Relaxed structures: PbZrO3/Ba0.5Pb0.5Zr0.75Hf0.25O3 on PbSnO3(001)

Each layer is strained to the substrate's lattice, and an alloy is one ordered cell. In a superlattice, the layers' middles were held while the interfaces relaxed.

Bulk PbZrO3, strained in its (001) plane, started from a⁻a⁻c⁻ tilts (PbZrO3), relaxed in r2SCAN:
{"group": "C2/c", "cell": {"a": 10.165, "b": 5.759, "c": 5.759, "beta": 124.11}, "sites": [["O", "4e", 0, 0.2967, 0.25], ["O", "8f", 0.2325, 0.0521, 0.1808], ["Pb", "4e", 0, 0.2624, 0.75], ["Zr", "4d", 0.25, 0.25, 0.5]]}

Bulk Ba0.5Pb0.5Zr0.75Hf0.25O3, strained in its (001) plane, started from a⁻a⁻c⁺ tilts (Ba0.5Pb0.5Zr0.75Hf0.25O3), relaxed in r2SCAN:
{"group": "P-1", "cell": {"a": 5.759, "b": 5.759, "c": 8.504, "alpha": 90.0, "beta": 90.03, "gamma": 90.0}, "sites": [["Ba", "2i", 0.0099, 0.5099, 0.7488], ["Hf", "1h", 0.5, 0.5, 0.5], ["O", "2i", 0.0409, 0.9784, 0.2498], ["O", "2i", 0.2092, 0.291, 0.9999], ["O", "2i", 0.2163, 0.2853, 0.4999], ["O", "2i", 0.2838, 0.782, 0.5268], ["O", "2i", 0.2901, 0.7899, 0.9731], ["O", "2i", 0.4787, 0.5401, 0.2513], ["Pb", "2i", 0.4788, 0.9785, 0.2506], ["Zr", "1a", 0, 0, 0], ["Zr", "1b", 0, 0, 0.5], ["Zr", "1e", 0.5, 0.5, 0]]}

Bulk Ba0.5Pb0.5Zr0.75Hf0.25O3, strained in its (001) plane, started from a⁻a⁻c⁻ tilts (Ba0.5Pb0.5Zr0.75Hf0.25O3), relaxed in r2SCAN:
{"group": "P-1", "cell": {"a": 5.759, "b": 5.759, "c": 8.508, "alpha": 90.18, "beta": 90.22, "gamma": 90.0}, "sites": [["Ba", "2i", 0.0025, 0.5027, 0.7493], ["Hf", "1h", 0.5, 0.5, 0.5], ["O", "2i", 0.0309, 0.9863, 0.2498], ["O", "2i", 0.2046, 0.2955, 0], ["O", "2i", 0.2113, 0.7096, 0.5113], ["O", "2i", 0.2909, 0.2108, 0.4995], ["O", "2i", 0.2957, 0.7955, 0.9842], ["O", "2i", 0.4869, 0.53, 0.2512], ["Pb", "2i", 0.4788, 0.9791, 0.251], ["Zr", "1a", 0, 0, 0], ["Zr", "1b", 0, 0, 0.5], ["Zr", "1e", 0.5, 0.5, 0]]}

A superlattice of the two layers (5 Ba, 3 Hf, 72 O, 19 Pb and 21 Zr atoms), relaxed in r2SCAN:
120
Lattice="5.759 0 0 0 5.759 0 0.0718 -0.0885 50.6288" pbc="T T T"
Zr 5.755 0.006 0.011
O 4.059 1.189 0.035
Zr 2.894 2.875 0.021
O 4.592 4.06 0.278
O 0.118 0.123 2.131
O 2.677 2.83 2.143
Ba 2.901 5.736 2.137
Pb 0.105 2.779 2.158
O 4.53 1.634 4.228
O 4.103 4.512 4.157
Hf 2.883 2.864 4.263
O 1.222 4.065 4.295
Zr 0.012 5.744 4.254
O 1.676 1.2 4.361
Ba 2.884 -0.01 6.375
O 3.072 2.928 6.374
Pb 5.663 2.988 6.38
O 5.692 5.552 6.388
O 1.203 1.671 8.374
O 4.083 1.146 8.508
Zr 2.906 2.847 8.508
O 1.728 4.548 8.508
Zr 0.026 5.727 8.508
O 4.608 4.023 8.643
O 0.111 0.138 10.634
Pb 0.153 2.717 10.644
O 2.739 2.764 10.645
Ba 2.928 5.705 10.641
O 4.126 4.494 12.667
O 4.584 1.627 12.758
Hf 2.919 2.831 12.762
O 1.253 4.035 12.767
Zr 0.039 5.711 12.762
O 1.712 1.168 12.858
O 3.098 2.899 14.88
Pb 5.684 2.945 14.881
O 5.726 5.525 14.891
Ba 2.91 5.717 14.884
O 1.233 1.636 16.857
O 4.114 1.126 17.025
Zr 2.924 2.816 17.016
O 1.748 4.515 17.016
Zr 0.053 5.699 17.017
O 4.617 4.008 17.159
O 0.164 0.119 19.148
Pb 0.155 2.699 19.149
Ba 2.951 5.675 19.147
O 2.744 2.719 19.159
O 4.146 4.475 21.133
O 4.654 1.638 21.206
Hf 2.952 2.791 21.269
O 1.265 3.988 21.282
Zr 0.07 5.682 21.277
O 1.764 1.118 21.453
Pb 5.749 2.873 23.31
O 3.2 2.958 23.363
O 5.589 5.5 23.381
Pb 3.023 5.58 23.394
O 1.227 1.632 25.263
O 1.838 4.538 25.321
Zr 2.935 2.752 25.467
Zr 0.089 5.659 25.481
O 4.117 1.061 25.58
O 4.685 3.934 25.703
Pb 0.071 2.735 27.565
O 2.629 2.897 27.569
Pb 2.893 5.475 27.555
O 0.422 5.672 27.575
O 4.149 1.1 29.448
O 4.669 3.962 29.421
Zr 2.962 2.772 29.684
Zr 0.064 5.675 29.678
O 1.266 1.603 29.925
O 1.794 4.499 29.906
Pb 2.942 -0.039 31.761
O 3.312 2.793 31.774
Pb 0.062 2.897 31.768
O 5.484 5.586 31.772
O 1.253 1.608 33.61
O 1.77 4.487 33.61
Zr 2.951 2.791 33.871
Zr 0.072 5.671 33.871
O 4.133 1.095 34.133
O 4.65 3.974 34.133
O 0.439 -0.035 35.966
Pb 0.074 2.693 35.966
O 2.585 2.845 35.966
Pb 2.949 5.572 35.966
O 4.133 1.095 37.799
O 4.65 3.974 37.799
Zr 2.951 2.791 38.061
Zr 0.072 5.671 38.061
O 1.253 1.608 38.322
O 1.77 4.487 38.322
Pb 2.954 0.01 40.155
O 3.318 2.737 40.155
Pb 0.069 2.889 40.155
O 5.464 5.617 40.155
O 1.263 1.604 41.987
O 1.782 4.495 42.003
Zr 2.955 2.781 42.242
Zr 0.064 5.678 42.246
O 4.143 1.102 42.495
O 4.659 3.968 42.502
O 0.429 -0.076 44.342
O 2.615 2.889 44.347
Pb 5.81 2.734 44.351
Pb 2.902 5.5 44.359
O 4.671 3.954 46.189
O 4.139 1.097 46.271
Zr 2.929 2.761 46.438
Zr 0.076 5.67 46.43
O 1.811 4.525 46.607
O 1.239 1.623 46.682
O 3.254 2.988 48.54
O 5.557 5.465 48.534
Pb 2.965 5.582 48.541
Pb 5.743 2.92 48.563
O 1.239 1.637 50.537
O 1.794 4.521 50.513
